Relaxed structures from a DFT study of interstitial H in amorphous In-Ga oxide (In:Ga = 2:1)

They can include metastable forms and reference structures, such as a clean host or a free molecule. Learned potentials proposed many of the starting structures, and made any amorphous part.

A periodic cell (Ga24HIn48O108, charge +1), relaxed in r2SCAN:
181
Lattice="13.1881 0 0 0 13.1881 0 0 0 13.1881" pbc="T T T"
In 2.447 0.844 0.287
In 8.264 0.984 0.272
O 7.524 7.405 0.346
O 12.195 10.768 0.379
O 2.851 11.943 0.448
O 10.574 8.317 0.513
O 2.416 7.006 0.648
O 10.185 12.907 0.612
In 1.124 10.75 0.798
Ga 4.533 11.199 0.766
O 3.74 3.658 0.94
Ga 8.807 8.576 0.935
O 8.168 10.307 0.949
Ga 0.601 6.99 1.006
In 11.915 0.858 1.106
O 11.886 3 1.086
In 10.029 4.042 1.062
O 6.388 2.007 1.333
Ga 0.228 3.971 1.366
O 7.576 4.813 1.421
O 0.763 0.621 1.502
O 0.413 8.768 1.586
Ga 11.758 9.379 1.584
O 9.027 2.392 1.846
O 5.619 8.445 1.834
O 12.925 5.733 2.024
O 7.729 13.028 1.989
O 3.62 0.894 2.133
In 6.821 6.649 2.346
In 3.618 7.652 2.326
In 9.383 11.844 2.252
Ga 7.135 3.314 2.436
In 5.75 0.298 2.513
O 4.752 5.985 2.548
O 5.2 11.375 2.472
O 8.332 8.241 2.737
O 2.985 9.588 2.657
O 1.33 3.587 2.756
O 10.084 5.264 2.774
O 0.761 11.274 2.793
In 3.386 2.923 2.933
In 6.789 9.951 2.851
O 10.899 10.49 2.878
O 11.059 0.24 3.051
O 11.622 8.063 3.131
In 1.907 13.115 3.221
O 5.439 3.471 3.432
Ga 11.502 6.235 3.393
In 9.702 1.762 3.707
In 1.062 9.216 3.658
O 1.941 7.218 3.821
O 8.439 10.742 3.901
In 9.86 8.82 4.049
In 1.328 5.185 4.112
Ga 3.886 10.345 4.093
In 12.149 11.895 4.079
O 7.966 3.112 4.159
O 6.981 5.821 4.218
Ga 5.026 5.276 4.285
O 5.71 0.685 4.525
O 2.555 1.528 4.552
O 3.216 4.436 4.561
In 8.92 5.013 4.623
O 5.53 9.743 4.649
O 3.162 11.943 4.567
O 10.687 3.323 4.702
O 12.604 5.58 4.742
O 0.525 13.011 4.883
O 8.824 0.445 5.047
O 10.031 6.801 5.01
O 13.111 10.189 5.101
In 6.179 2.592 5.272
O 4.647 6.868 5.367
O 2.599 9.531 5.368
In 4.072 0.246 5.745
In 8.946 11.575 5.795
Ga 1.183 1.259 5.908
In 2.776 7.493 5.896
O 11.017 11.84 5.929
O 5.446 4.432 6.045
O 9.82 9.388 6.059
In 1.521 11.267 6.218
Ga 11.364 2.928 6.308
Ga 6.256 9.549 6.324
O 7.217 8.044 6.505
O 1.646 5.762 6.566
Ga 8.782 1.236 6.673
O 12.451 1.455 6.748
O 4.512 2.072 6.704
In 3.366 3.863 6.655
In 12.717 6.195 6.694
In 11.779 9.879 6.738
O 7.138 11.123 6.689
O 1.525 2.831 6.844
O 8.241 5.399 6.779
In 6.165 6.251 6.751
In 9.23 7.457 6.893
O 2.208 13.18 6.928
O 7.241 2.126 7.076
O 12.947 8.175 7.235
O 9.842 2.606 7.281
O 12.124 4.169 7.505
O 4.856 12.52 7.563
O 12.985 11.441 7.662
O 9.253 12.972 7.658
O 3.024 7.697 7.94
In 11.474 12.942 7.896
O 10.938 6.625 7.968
In 8.319 3.805 8.149
O 5.414 9.672 8.15
O 2.422 10.625 8.208
Ga 6.311 11.555 8.326
In 5.605 1.712 8.435
In 0.227 2.658 8.469
O 3.805 4.729 8.517
Ga 3.589 9.257 8.646
In 2.176 5.961 8.778
O 5.91 6.584 8.825
O 11.124 9.509 8.755
In 3.123 12.664 8.812
O 8.757 8.244 8.904
Ga 11.348 5.053 9.037
Ga 12.135 7.899 9.044
O 13.142 6.023 9.225
O 6.518 0.015 9.42
O 6.613 3.397 9.389
O 7.804 10.883 9.449
O 12.237 1.193 9.485
O 9.511 4.934 9.483
In 0.562 10.742 9.463
O 3.898 1.333 9.614
In 6.741 8.343 9.56
Ga 9.626 10.135 9.628
O 10.472 11.992 9.728
In 8.621 13.028 9.722
O 8.976 1.983 9.842
O 1.535 3.479 9.845
O 1.332 12.675 9.819
Ga 9.265 6.749 9.937
O 0.315 8.771 9.948
In 5.289 5.075 10.179
O 11.897 3.902 10.427
O 3.418 8.851 10.434
O 4.119 11.673 10.484
O 10.941 7.206 10.589
Ga 2.857 2.392 10.77
Ga 0.14 0.403 10.902
O 2.15 6.134 10.947
O 7.74 6.737 10.882
In 10.775 2.237 10.984
Ga 7.711 2.793 11.007
In 0.439 4.837 11.129
O 12.672 11.623 11.157
In 5.307 0.029 11.279
O 3.954 3.822 11.336
O 6.381 9.318 11.333
In 1.56 8.055 11.41
O 9.549 10.048 11.502
Ga 3.425 10.349 11.52
O 1.435 1.5 11.721
O 6.691 4.157 11.832
H 13.118 11.086 11.835
O 8.581 12.696 11.814
O 6.719 1.504 11.888
O 1.615 10.06 12.04
O 11.864 0.796 12.089
O 4.919 6.29 12.108
In 7.594 10.841 12.074
In 10.725 11.78 12.058
O 4.015 1.33 12.266
O 9.218 2.789 12.364
Ga 11.128 7.063 12.414
O 12.99 6.981 12.499
In 7.92 5.594 12.593
In 3.192 5.24 12.845
O 10.05 5.609 12.832
In 5.573 8.104 12.795
In 5.278 2.89 12.939
O 5.872 11.955 12.88
O 1.124 4.438 13.024
O 4.156 9.636 13.066

A periodic cell (Ga24HIn48O108, charge +1), relaxed in HSE06:
181
Lattice="13.1881 0 0 0 13.1881 0 0 0 13.1881" pbc="T T T"
In 2.461 0.797 0.292
In 8.284 0.992 0.27
O 7.514 7.385 0.352
O 12.201 10.749 0.377
O 2.856 11.91 0.448
O 10.553 8.324 0.496
O 10.214 12.9 0.61
O 2.418 6.975 0.698
In 1.108 10.745 0.808
Ga 4.552 11.186 0.752
O 3.775 3.694 0.945
Ga 8.791 8.562 0.936
O 8.165 10.295 0.939
Ga 0.604 7.014 1.014
In 11.929 0.868 1.107
O 11.909 3.005 1.099
In 10.052 4.033 1.075
O 6.388 2.014 1.35
Ga 0.24 3.998 1.357
O 7.56 4.817 1.43
O 0.772 0.61 1.503
O 0.408 8.776 1.634
Ga 11.743 9.37 1.584
O 9.049 2.39 1.845
O 5.62 8.441 1.826
O 12.911 5.746 2.003
O 7.743 13.033 1.965
O 3.62 0.903 2.13
In 9.383 11.834 2.228
In 3.621 7.653 2.33
Ga 7.119 3.327 2.446
In 6.807 6.646 2.352
O 5.234 11.388 2.445
In 5.768 0.303 2.518
O 4.753 6.006 2.589
O 1.358 3.643 2.743
O 8.311 8.244 2.736
O 3.016 9.581 2.684
O 10.091 5.234 2.79
In 6.783 9.946 2.846
O 0.783 11.282 2.795
In 3.389 2.936 2.924
O 10.897 10.495 2.875
O 11.07 0.246 3.046
O 11.558 8.045 3.098
In 1.915 13.119 3.225
O 5.426 3.473 3.449
Ga 11.503 6.223 3.379
In 9.705 1.759 3.704
In 1.094 9.242 3.667
O 1.949 7.234 3.84
O 8.43 10.753 3.878
In 9.841 8.804 4.038
In 1.343 5.205 4.128
Ga 3.892 10.347 4.122
In 12.149 11.899 4.072
O 7.958 3.11 4.154
O 6.982 5.809 4.211
Ga 5.025 5.275 4.308
O 5.702 0.701 4.521
O 2.552 1.526 4.542
O 3.21 4.432 4.587
In 8.909 5.01 4.622
O 3.182 11.955 4.562
O 10.675 3.3 4.719
O 12.617 5.607 4.735
O 5.539 9.755 4.658
O 0.529 13.004 4.883
O 10.002 6.79 5.016
O 8.832 0.453 5.053
O 13.118 10.197 5.095
In 6.18 2.596 5.277
O 4.651 6.855 5.403
O 2.6 9.547 5.381
In 4.081 0.249 5.747
In 8.945 11.581 5.764
Ga 1.197 1.253 5.899
In 2.789 7.504 5.889
O 11.006 11.832 5.911
O 9.814 9.378 6.029
O 5.448 4.425 6.059
In 1.509 11.28 6.217
Ga 11.353 2.919 6.323
Ga 6.27 9.545 6.332
O 7.205 8.03 6.508
O 1.631 5.804 6.563
Ga 8.781 1.235 6.68
O 4.519 2.066 6.717
In 3.373 3.849 6.668
In 12.712 6.2 6.693
In 11.76 9.885 6.713
O 7.158 11.115 6.689
O 12.446 1.449 6.751
O 1.532 2.82 6.839
O 8.224 5.386 6.785
In 6.167 6.239 6.77
In 9.222 7.453 6.888
O 2.221 13.174 6.918
O 7.238 2.119 7.075
O 12.9 8.182 7.223
O 9.828 2.61 7.289
O 12.133 4.157 7.509
O 4.866 12.523 7.57
O 12.959 11.439 7.651
O 9.27 12.981 7.665
O 3.022 7.733 7.925
In 11.47 12.949 7.895
O 10.939 6.613 7.963
In 8.312 3.805 8.151
O 5.425 9.679 8.157
O 2.415 10.644 8.2
Ga 6.33 11.553 8.321
In 5.617 1.692 8.437
In 0.235 2.641 8.448
O 3.76 4.742 8.518
Ga 3.592 9.286 8.641
O 11.06 9.503 8.71
In 2.174 6.017 8.754
O 5.897 6.555 8.842
In 3.126 12.667 8.813
O 8.73 8.182 8.887
Ga 11.364 5.052 9.036
Ga 12.095 7.917 9.019
O 13.158 6.02 9.205
O 6.524 0.005 9.428
O 6.614 3.382 9.392
In 0.557 10.773 9.442
O 7.831 10.903 9.441
O 12.234 1.21 9.482
O 9.525 4.918 9.464
O 3.919 1.317 9.625
In 6.75 8.288 9.578
Ga 9.635 10.185 9.631
O 10.488 12.014 9.733
In 8.63 13.036 9.732
O 1.307 12.702 9.768
O 8.979 1.974 9.864
O 1.523 3.4 9.859
Ga 9.27 6.721 9.931
O 0.262 8.814 9.922
In 5.268 5.052 10.187
O 11.893 3.924 10.449
O 3.363 8.875 10.416
O 4.072 11.69 10.512
O 10.939 7.192 10.586
Ga 2.868 2.36 10.788
Ga 0.138 0.417 10.895
O 2.123 6.156 10.928
O 7.761 6.703 10.897
In 10.778 2.253 10.985
Ga 7.705 2.783 11.018
In 0.478 4.794 11.089
O 12.694 11.64 11.168
In 5.305 0.026 11.28
O 3.94 3.816 11.341
O 6.424 9.289 11.331
In 1.492 8.066 11.365
O 9.564 10.079 11.494
Ga 3.395 10.343 11.532
O 1.463 1.447 11.737
O 6.686 4.15 11.841
H 13.138 11.088 11.831
O 8.59 12.695 11.819
O 6.719 1.498 11.905
O 11.868 0.824 12.086
O 4.892 6.302 12.089
O 1.599 10.034 12.069
In 7.608 10.84 12.071
In 10.742 11.787 12.061
O 4.025 1.327 12.281
O 9.22 2.787 12.366
Ga 11.126 7.061 12.414
O 12.988 7.048 12.52
In 7.928 5.575 12.608
In 3.188 5.248 12.846
In 5.581 8.095 12.788
O 5.875 11.93 12.842
In 5.28 2.886 12.95
O 10.053 5.606 12.858
O 1.121 4.453 13.002
O 4.177 9.628 13.048

A periodic cell (Ga24HIn48O108, charge -1), relaxed in r2SCAN:
181
Lattice="13.1881 0 0 0 13.1881 0 0 0 13.1881" pbc="T T T"
In 2.443 0.806 0.277
In 8.287 0.971 0.259
O 11.999 10.459 0.26
In 0.835 10.895 0.263
O 7.55 7.303 0.389
O 2.702 11.857 0.407
O 10.294 12.825 0.522
O 10.522 8.153 0.601
Ga 4.378 11.096 0.725
O 2.425 6.836 0.847
O 3.662 3.563 0.94
Ga 0.607 6.96 0.991
Ga 8.786 8.521 0.966
O 8.183 10.26 0.98
In 11.901 0.912 1.086
In 9.998 4.041 1.158
O 11.835 3.031 1.257
O 6.384 1.975 1.361
Ga 0.206 3.963 1.361
O 0.749 0.691 1.499
O 7.631 4.757 1.499
O 0.43 8.754 1.488
Ga 11.756 9.228 1.613
O 9.04 2.334 1.893
O 5.649 8.433 1.851
O 7.729 12.953 1.916
O 3.614 0.829 2.107
O 12.982 5.729 2.125
In 9.444 11.836 2.187
O 4.811 5.906 2.425
In 6.847 6.633 2.391
In 3.666 7.598 2.395
O 5.162 11.35 2.394
In 5.739 0.241 2.48
Ga 7.127 3.258 2.475
O 0.665 11.283 2.575
O 3.083 9.561 2.684
O 1.291 3.535 2.753
O 8.313 8.239 2.775
In 6.802 9.999 2.818
In 3.33 2.87 2.941
O 10.113 5.269 2.852
O 10.918 10.45 2.852
O 11.019 0.215 3.029
In 1.878 13.041 3.149
O 11.657 8.05 3.184
O 5.397 3.435 3.446
In 1.102 9.335 3.493
Ga 11.478 6.252 3.586
In 9.746 1.774 3.765
O 1.908 7.278 3.814
In 1.263 5.242 3.946
O 8.469 10.796 3.868
In 9.859 8.844 4.034
In 12.174 11.866 4.016
Ga 3.922 10.371 4.115
O 7.955 3.095 4.19
Ga 4.976 5.225 4.202
O 6.979 5.771 4.236
O 5.706 0.699 4.494
O 2.543 1.509 4.505
O 3.133 4.493 4.542
O 3.173 11.973 4.507
O 5.6 9.86 4.64
In 8.915 5.006 4.668
O 10.696 3.358 4.764
O 0.517 13.014 4.832
O 12.675 5.664 4.904
O 10.033 6.816 5.007
O 4.669 6.924 5.049
O 8.884 0.5 5.139
O 13.171 10.184 5.08
In 6.154 2.609 5.298
O 2.648 9.597 5.4
In 4.047 0.285 5.703
In 2.833 7.524 5.756
In 9.059 11.627 5.755
Ga 1.17 1.269 5.852
O 11.113 11.854 5.907
O 5.371 4.498 6.027
O 9.824 9.423 6.009
O 7.263 8.106 6.336
Ga 6.403 9.684 6.275
In 1.484 11.239 6.287
Ga 11.371 3.004 6.389
In 6.128 6.363 6.596
O 7.245 11.28 6.646
O 12.457 1.492 6.748
O 4.481 2.131 6.686
In 3.323 3.966 6.702
In 11.777 9.93 6.749
Ga 8.839 1.252 6.788
O 1.524 2.859 6.778
O 8.206 5.437 6.751
O 1.789 5.926 6.802
In 12.86 6.235 6.911
In 9.217 7.518 6.909
O 2.19 13.172 6.885
O 7.244 2.12 7.08
O 9.825 2.701 7.331
O 12.88 8.254 7.395
O 4.87 12.628 7.548
O 12.143 4.231 7.609
O 3.737 7.775 7.587
O 9.415 12.999 7.739
O 12.984 11.367 7.822
O 10.836 6.658 7.964
O 5.565 9.859 8.019
In 11.595 12.976 8.044
In 8.233 3.864 8.131
O 2.416 10.625 8.27
Ga 6.376 11.66 8.283
In 5.588 1.676 8.409
In 0.274 2.661 8.437
Ga 3.747 9.388 8.396
O 3.825 4.748 8.615
O 10.718 9.474 8.576
O 5.994 6.456 8.719
In 2.629 6.381 8.832
In 3.096 12.689 8.804
O 8.431 8.185 8.99
Ga 11.266 5.15 9.136
Ga 11.85 8.006 9.077
H 1.736 7.934 9.209
O 6.581 0.047 9.41
O 6.6 3.356 9.412
O 12.893 6.202 9.42
O 7.833 10.977 9.437
O 12.235 1.333 9.519
O 9.409 4.939 9.501
O 3.895 1.332 9.602
In 6.332 8.285 9.623
Ga 9.313 9.838 9.656
O 1.234 12.9 9.666
O 1.538 3.434 9.836
In 0.559 10.908 9.826
In 8.742 12.968 9.794
O 8.954 1.95 9.866
O 10.73 12.189 9.935
Ga 8.963 6.687 9.993
O 4.154 8.75 10.099
In 5.39 5.044 10.247
O 12.791 9.1 10.256
O 4.141 11.623 10.405
O 11.802 4.017 10.531
O 10.602 7.271 10.642
Ga 2.872 2.394 10.76
O 7.44 6.498 10.925
Ga 0.136 0.545 11
In 10.726 2.316 10.98
Ga 7.664 2.715 11.014
O 2.133 6.148 11.039
In 0.469 4.795 11.055
In 1.083 7.949 11.089
Ga 3.652 10.079 11.287
In 5.333 13.139 11.261
O 3.954 3.792 11.368
O 6.558 9.225 11.452
O 1.797 9.9 11.54
O 9.515 10.036 11.485
O 13.093 11.962 11.685
O 1.492 1.579 11.764
O 6.683 1.441 11.914
O 6.634 4.051 11.899
O 8.515 12.682 11.858
In 10.92 11.632 11.999
O 4.888 6.258 12.124
O 11.917 1.14 12.16
In 7.601 10.853 12.168
O 4.034 1.223 12.26
O 9.135 2.78 12.398
Ga 11.025 7.001 12.405
O 12.891 6.953 12.515
In 7.892 5.458 12.658
O 10.007 5.515 12.846
In 3.157 5.217 12.865
In 5.616 8.026 12.856
O 5.769 11.851 12.873
In 5.225 2.803 12.965
O 1.051 4.456 13.015
O 4.127 9.521 12.981

A periodic cell (Ga24HIn48O108, charge -1), relaxed in HSE06:
181
Lattice="13.1881 0 0 0 13.1881 0 0 0 13.1881" pbc="T T T"
O 12.034 10.416 0.233
In 2.458 0.775 0.268
In 8.287 0.98 0.251
In 0.84 10.907 0.263
O 7.535 7.285 0.4
O 2.714 11.839 0.395
O 10.335 12.797 0.497
O 10.499 8.166 0.585
Ga 4.402 11.097 0.709
O 2.419 6.836 0.839
O 3.702 3.61 0.942
Ga 0.604 6.966 0.998
Ga 8.767 8.506 0.974
O 8.177 10.247 0.974
In 11.913 0.914 1.075
In 10.02 4.027 1.173
O 11.858 3.029 1.271
O 6.378 1.98 1.372
Ga 0.22 3.975 1.363
O 0.76 0.67 1.483
O 7.608 4.76 1.504
O 0.423 8.741 1.538
Ga 11.751 9.218 1.607
O 5.642 8.432 1.832
O 9.058 2.33 1.886
O 7.748 12.964 1.897
O 3.611 0.844 2.098
O 12.995 5.73 2.128
In 9.453 11.836 2.158
In 6.821 6.632 2.392
In 3.65 7.614 2.362
O 5.199 11.366 2.36
In 5.753 0.247 2.482
Ga 7.1 3.274 2.481
O 4.792 5.942 2.484
O 0.677 11.287 2.573
O 1.325 3.57 2.746
O 3.1 9.562 2.715
O 8.29 8.239 2.779
In 6.797 9.996 2.806
O 10.92 10.45 2.829
In 3.339 2.883 2.932
O 10.12 5.233 2.867
O 11.011 0.209 3.007
O 11.598 8.03 3.165
In 1.883 13.054 3.151
O 5.381 3.44 3.462
In 1.123 9.357 3.499
Ga 11.459 6.244 3.602
In 9.741 1.763 3.756
O 1.93 7.292 3.829
O 8.468 10.799 3.838
In 1.275 5.263 3.949
In 9.845 8.843 4.019
In 12.18 11.868 3.998
O 7.943 3.087 4.177
Ga 4.976 5.231 4.237
O 6.976 5.759 4.22
Ga 3.923 10.366 4.154
O 5.703 0.705 4.487
O 2.555 1.511 4.504
O 3.197 11.985 4.482
O 3.126 4.501 4.575
O 5.612 9.859 4.638
In 8.893 4.995 4.657
O 10.677 3.324 4.78
O 0.503 13.045 4.8
O 12.686 5.68 4.899
O 10.011 6.79 5
O 8.892 0.506 5.15
O 4.684 6.899 5.139
O 0.006 10.197 5.082
In 6.16 2.599 5.3
O 2.664 9.608 5.431
In 4.049 0.282 5.697
In 9.049 11.631 5.715
Ga 1.179 1.26 5.846
In 2.843 7.527 5.769
O 11.091 11.813 5.844
O 5.389 4.474 6.041
O 9.815 9.393 5.989
Ga 6.412 9.667 6.275
In 1.469 11.223 6.316
Ga 11.363 2.993 6.399
O 7.252 8.082 6.374
In 6.125 6.337 6.645
O 7.261 11.264 6.636
O 4.494 2.114 6.691
In 3.338 3.943 6.704
In 11.75 9.946 6.737
Ga 8.849 1.244 6.803
O 12.457 1.494 6.766
O 1.543 2.836 6.789
O 8.19 5.42 6.752
O 1.762 5.963 6.812
In 12.849 6.251 6.905
In 9.211 7.498 6.889
O 2.188 13.145 6.868
O 7.25 2.108 7.081
O 9.821 2.698 7.345
O 12.838 8.266 7.371
O 4.865 12.62 7.544
O 12.143 4.235 7.602
O 3.702 7.792 7.612
O 12.951 11.379 7.821
O 9.453 13.003 7.752
O 10.824 6.667 7.956
O 5.566 9.864 8.009
In 8.237 3.856 8.13
In 11.607 13.001 8.096
O 2.407 10.631 8.281
Ga 6.383 11.663 8.264
In 5.597 1.671 8.411
In 0.278 2.676 8.424
Ga 3.748 9.403 8.403
O 3.808 4.759 8.597
O 10.7 9.488 8.57
In 2.61 6.381 8.823
O 5.971 6.461 8.754
In 3.092 12.696 8.803
O 8.418 8.174 9.002
Ga 11.267 5.159 9.131
Ga 11.834 8.021 9.056
H 1.736 7.942 9.223
O 6.579 0.044 9.403
O 6.61 3.354 9.41
O 12.879 6.213 9.411
O 7.84 10.99 9.415
O 12.261 1.357 9.525
O 9.412 4.945 9.476
O 3.898 1.334 9.592
In 6.325 8.291 9.627
Ga 9.287 9.82 9.646
O 1.226 12.886 9.657
O 1.524 3.415 9.846
In 0.559 10.911 9.827
In 8.749 12.961 9.807
O 8.964 1.937 9.887
Ga 8.96 6.679 9.998
O 10.748 12.251 9.975
O 4.178 8.792 10.102
O 12.794 9.109 10.226
In 5.391 5.039 10.261
O 4.106 11.65 10.423
O 11.793 4.032 10.533
O 10.594 7.265 10.651
Ga 2.879 2.391 10.757
O 7.456 6.47 10.943
Ga 0.143 0.553 11.002
In 10.733 2.321 10.984
Ga 7.666 2.71 11.018
In 0.466 4.781 11.047
O 2.101 6.146 11.029
In 1.053 7.944 11.079
Ga 3.631 10.094 11.292
In 5.337 13.144 11.257
O 3.953 3.794 11.36
O 6.604 9.203 11.455
O 1.784 9.881 11.547
O 9.517 10.065 11.462
O 13.102 11.972 11.692
O 1.524 1.548 11.76
O 6.678 1.448 11.918
O 6.634 4.047 11.904
O 8.484 12.688 11.864
In 10.945 11.602 11.996
O 4.867 6.272 12.108
O 11.947 1.188 12.164
In 7.61 10.852 12.173
O 4.048 1.225 12.266
O 9.137 2.773 12.395
Ga 11.015 6.996 12.412
O 12.881 6.98 12.531
In 7.899 5.442 12.674
In 3.148 5.221 12.848
In 5.623 8.024 12.838
O 5.772 11.836 12.833
O 10.006 5.507 12.877
In 5.226 2.805 12.967
O 1.047 4.457 13.004
O 4.145 9.524 12.969

A periodic cell (Ga24HIn48O108, charge -1), relaxed in r2SCAN:
181
Lattice="13.1881 0 0 0 13.1881 0 0 0 13.1881" pbc="T T T"
In 2.485 0.805 0.185
In 8.307 0.984 0.251
O 7.466 7.409 0.38
O 11.925 10.624 0.384
In 0.749 11.192 0.437
O 2.838 11.904 0.366
O 2.325 7.076 0.499
O 10.232 12.921 0.503
H 4.731 6.799 0.63
O 10.537 8.197 0.59
Ga 4.477 11.124 0.838
O 3.803 3.792 0.911
Ga 0.55 7.029 0.974
Ga 8.776 8.542 0.983
O 8.243 10.309 0.978
In 11.873 0.952 1.068
In 10.034 4.057 1.088
O 0.699 0.336 1.224
O 11.902 3.067 1.244
O 6.372 2.017 1.335
Ga 0.267 4.021 1.344
O 7.538 4.856 1.482
O 0.374 8.784 1.531
Ga 11.734 9.287 1.646
O 9.055 2.389 1.822
O 3.564 0.923 2.046
O 7.796 13.048 1.991
O 12.98 5.756 2.064
In 3.677 7.723 2.122
O 5.695 8.573 2.058
In 9.464 11.835 2.188
Ga 7.076 3.342 2.437
In 6.753 6.721 2.423
In 5.78 0.3 2.473
O 5.204 11.438 2.492
O 1.358 3.585 2.729
O 4.714 6.047 2.696
O 3.057 9.601 2.712
O 0.694 11.28 2.655
O 10.097 5.274 2.792
O 8.37 8.226 2.785
In 3.393 2.942 2.887
In 6.819 10.041 2.949
O 10.93 10.474 2.943
O 10.98 0.209 2.991
In 1.911 13.078 3.119
O 11.657 8.056 3.201
O 5.408 3.468 3.443
Ga 11.5 6.237 3.453
In 1.096 9.31 3.528
In 9.653 1.728 3.701
O 1.934 7.286 3.824
O 8.491 10.797 3.921
In 1.337 5.257 4.025
O 7.939 3.091 4.13
In 9.873 8.833 4.074
In 12.184 11.932 4.064
Ga 3.896 10.324 4.182
Ga 4.968 5.266 4.338
O 6.99 5.819 4.279
O 0.364 0.221 4.515
O 5.72 0.652 4.494
O 2.658 1.509 4.511
O 3.099 11.928 4.518
O 3.176 4.44 4.571
In 8.936 4.995 4.621
O 10.629 3.293 4.725
O 12.618 5.533 4.756
O 5.566 9.889 4.759
O 10.066 6.797 5.021
O 8.858 0.444 5.124
O 0.05 10.289 5.124
In 6.175 2.553 5.267
O 4.653 6.861 5.43
O 2.696 9.532 5.491
In 4.053 0.204 5.694
Ga 1.199 1.256 5.786
In 9.011 11.577 5.827
In 2.778 7.483 5.901
O 5.451 4.394 6.05
O 11.098 11.859 5.957
O 9.868 9.419 6.069
Ga 11.349 2.909 6.319
O 7.298 8.084 6.393
Ga 6.302 9.577 6.392
In 1.567 11.093 6.438
In 3.357 3.822 6.628
O 1.644 5.769 6.585
In 6.285 6.253 6.609
O 4.512 2.026 6.674
O 8.305 5.372 6.745
In 12.732 6.207 6.693
Ga 8.821 1.218 6.756
O 12.432 1.435 6.767
O 1.529 2.777 6.796
In 11.826 9.917 6.766
O 7.199 11.149 6.76
O 2.126 13.099 6.828
In 9.269 7.49 6.904
O 7.244 2.086 7.082
O 12.961 8.2 7.225
O 9.841 2.624 7.33
O 12.126 4.164 7.498
O 4.83 12.515 7.575
O 9.345 12.962 7.737
O 10.936 6.638 7.938
O 12.995 11.362 7.862
O 3.004 7.711 7.972
In 11.556 12.934 7.983
In 8.278 3.807 8.138
O 5.434 9.66 8.19
In 5.587 1.651 8.416
In 0.23 2.617 8.42
O 2.422 10.645 8.379
Ga 6.309 11.557 8.366
O 3.75 4.691 8.479
O 6.049 6.483 8.68
Ga 3.586 9.252 8.705
O 11.023 9.445 8.71
In 2.144 5.954 8.766
In 3.071 12.706 8.824
O 8.684 8.216 8.914
Ga 11.333 5.088 9
Ga 12.148 7.93 9.045
O 13.114 6.093 9.171
O 6.521 0.002 9.441
O 6.584 3.359 9.379
O 9.482 4.936 9.448
O 12.153 1.278 9.505
O 3.81 1.402 9.504
O 7.831 10.911 9.475
In 6.666 8.219 9.597
Ga 9.569 10.053 9.641
O 1.227 12.896 9.717
O 8.922 1.968 9.848
O 1.462 3.551 9.788
O 10.549 11.932 9.838
In 8.662 12.986 9.779
Ga 9.229 6.732 9.947
In 0.525 10.9 9.876
In 5.255 5.014 10.017
O 0.22 8.853 10.039
O 11.83 4.042 10.458
O 3.459 8.856 10.491
O 4.097 11.715 10.508
O 10.897 7.204 10.582
Ga 2.812 2.457 10.672
In 10.707 2.373 10.94
O 2.07 6.163 10.907
O 7.732 6.723 10.93
Ga 0.084 0.564 10.991
Ga 7.672 2.8 11.018
In 0.385 4.892 11.149
O 3.928 3.795 11.292
O 6.359 9.285 11.324
In 5.39 13.143 11.343
In 1.56 8.092 11.436
O 9.529 9.96 11.508
O 4.811 6.346 11.56
Ga 3.45 10.375 11.573
O 12.883 11.996 11.593
O 1.486 1.607 11.706
O 6.653 4.158 11.847
O 8.509 12.639 11.837
O 6.736 1.49 11.913
O 1.61 10.139 11.924
In 10.803 11.652 12.043
O 11.906 1.246 12.148
In 7.596 10.769 12.128
O 4.084 1.284 12.223
O 9.157 2.841 12.36
Ga 11.069 7.045 12.406
O 12.92 6.914 12.475
In 7.884 5.577 12.646
In 3.25 5.33 12.715
In 5.505 7.983 12.684
O 10.012 5.574 12.824
In 5.249 2.885 12.909
O 5.856 11.859 12.934
O 1.156 4.444 13
O 4.15 9.577 13.103
